Relaxed structures: Pnnm PtGe2(110) on Pa-3 PtAs2(110)

2 cells of PtGe2(110) on 1 of PtAs2(110), with [001] along [001]; the film is strained by +2.0% and +0.1% in the plane and −0.5% along its normal. The learned potential PET-MAD placed the film on the substrate, for up to three pairs of terminations. DFT then relaxed up to 6 Å on each side of the interface, with the rest of the substrate held and the rest of the film rigid, and the same atoms of each slab alone.

The interface (44 As, 24 Ge and 34 Pt atoms), relaxed in r2SCAN+rVV10:
102
Lattice="5.9958 0 0 0 8.4793 0 0 0 50.4" pbc="T T F"
As 3.774 0.871 7.64
As 2.268 5.168 8.454
Pt 5.856 0.208 8.736
As 3.786 3.196 8.685
Pt 0.057 4.231 8.768
As 2.261 0.057 9.447
As 5.275 6.431 9.556
Pt 2.998 6.35 10.604
As 0.74 3.08 10.737
As 5.269 1.182 10.833
Pt 2.988 2.118 10.816
As 0.675 6.37 11.597
As 3.682 4.28 11.848
Pt 5.993 4.26 12.816
As 3.687 7.456 12.799
Pt 5.995 8.452 12.848
As 2.298 0.934 12.865
As 2.301 4.24 13.817
As 5.299 2.12 13.965
Pt 2.998 2.12 14.951
As 5.299 5.373 14.951
Pt 2.998 6.359 14.951
As 0.697 7.346 14.951
As 0.697 2.12 15.937
As 3.695 0 16.085
Pt 0 0 17.071
As 3.695 3.254 17.071
Pt 0 4.24 17.071
As 2.301 5.226 17.071
As 2.301 0 18.057
As 5.299 6.359 18.205
As 5.299 1.134 19.191
Pt 2.998 2.12 19.191
As 0.697 3.106 19.191
Pt 2.998 6.359 19.191
As 0.697 6.359 20.177
As 3.695 4.24 20.325
Pt 0 0 21.311
As 2.301 0.986 21.311
Pt 0 4.24 21.311
As 3.695 7.493 21.311
As 2.301 4.24 22.297
As 5.299 2.12 22.444
Pt 2.998 2.12 23.43
As 5.299 5.373 23.43
Pt 2.998 6.359 23.43
As 0.697 7.346 23.43
As 0.697 2.12 24.416
As 3.695 0 24.564
As 3.696 3.264 25.543
Pt 5.992 4.242 25.544
Pt 5.995 8.476 25.549
As 2.301 5.224 25.55
As 2.302 8.449 26.512
As 5.301 6.342 26.696
Pt 2.99 2.123 27.625
As 5.294 1.132 27.668
As 0.681 3.115 27.668
Pt 3.001 6.314 27.685
As 0.7 6.256 28.667
As 3.661 4.226 28.914
As 2.296 0.831 29.553
Pt 0.047 8.396 29.748
Pt 5.932 4.172 29.842
As 3.797 7.48 29.817
As 2.145 4.318 30.848
Ge 5.504 2.019 31.108
Ge 2.498 2.091 31.519
Ge 0.702 7.437 32.109
Ge 3.79 7.347 32.322
Pt 2.333 5.468 33.068
Pt 5.373 5.489 33.075
Pt 0.861 1.28 33.163
Pt 3.978 1.252 33.179
Ge 0.838 3.641 33.977
Ge 3.899 3.645 33.961
Ge 2.398 0.537 35.023
Ge 5.421 0.506 35.059
Ge 2.382 6.519 35.335
Ge 5.388 6.513 35.355
Ge 0.883 3.476 36.443
Ge 3.882 3.482 36.437
Pt 2.387 1.602 37.289
Pt 5.385 1.602 37.289
Pt 0.89 5.84 37.289
Pt 3.888 5.84 37.289
Ge 0.889 8.211 38.041
Ge 3.887 8.211 38.041
Ge 2.389 5.134 39.225
Ge 5.387 5.134 39.225
Ge 2.39 2.665 39.566
Ge 5.388 2.665 39.566
Ge 0.889 8.089 40.513
Ge 3.887 8.089 40.513
Pt 0.89 1.985 41.46
Pt 3.888 1.985 41.46
Pt 2.388 6.29 41.46
Pt 5.386 6.29 41.46
Ge 0.891 4.36 42.101
Ge 3.889 4.36 42.101
Ge 2.388 0.209 42.832
Ge 5.386 0.209 42.832

The strained slab of Pnnm PtGe2(110) alone (24 Ge and 12 Pt atoms), relaxed in r2SCAN+rVV10:
36
Lattice="5.9958 0 0 0 8.4793 0 0 0 25.6" pbc="T T F"
Ge 2.431 2.978 7.314
Ge 5.428 2.978 7.314
Ge 0.932 7.316 7.97
Ge 3.93 7.316 7.97
Pt 0.931 1.223 8.612
Pt 3.929 1.223 8.613
Pt 2.43 5.371 8.609
Pt 5.428 5.371 8.609
Ge 0.931 3.579 9.581
Ge 3.929 3.579 9.581
Ge 2.43 0.521 10.525
Ge 5.428 0.521 10.525
Ge 2.431 6.539 10.867
Ge 5.429 6.539 10.867
Ge 0.931 3.484 12.04
Ge 3.929 3.484 12.04
Pt 2.429 1.608 12.803
Pt 5.427 1.608 12.803
Pt 0.932 5.846 12.803
Pt 3.93 5.846 12.803
Ge 0.931 8.217 13.555
Ge 3.929 8.217 13.555
Ge 2.431 5.14 14.739
Ge 5.429 5.14 14.739
Ge 2.432 2.671 15.08
Ge 5.43 2.671 15.08
Ge 0.931 8.095 16.027
Ge 3.929 8.095 16.027
Pt 0.932 1.99 16.974
Pt 3.93 1.99 16.974
Pt 2.431 6.295 16.974
Pt 5.428 6.295 16.974
Ge 0.933 4.365 17.615
Ge 3.931 4.365 17.615
Ge 2.43 0.214 18.346
Ge 5.428 0.214 18.346
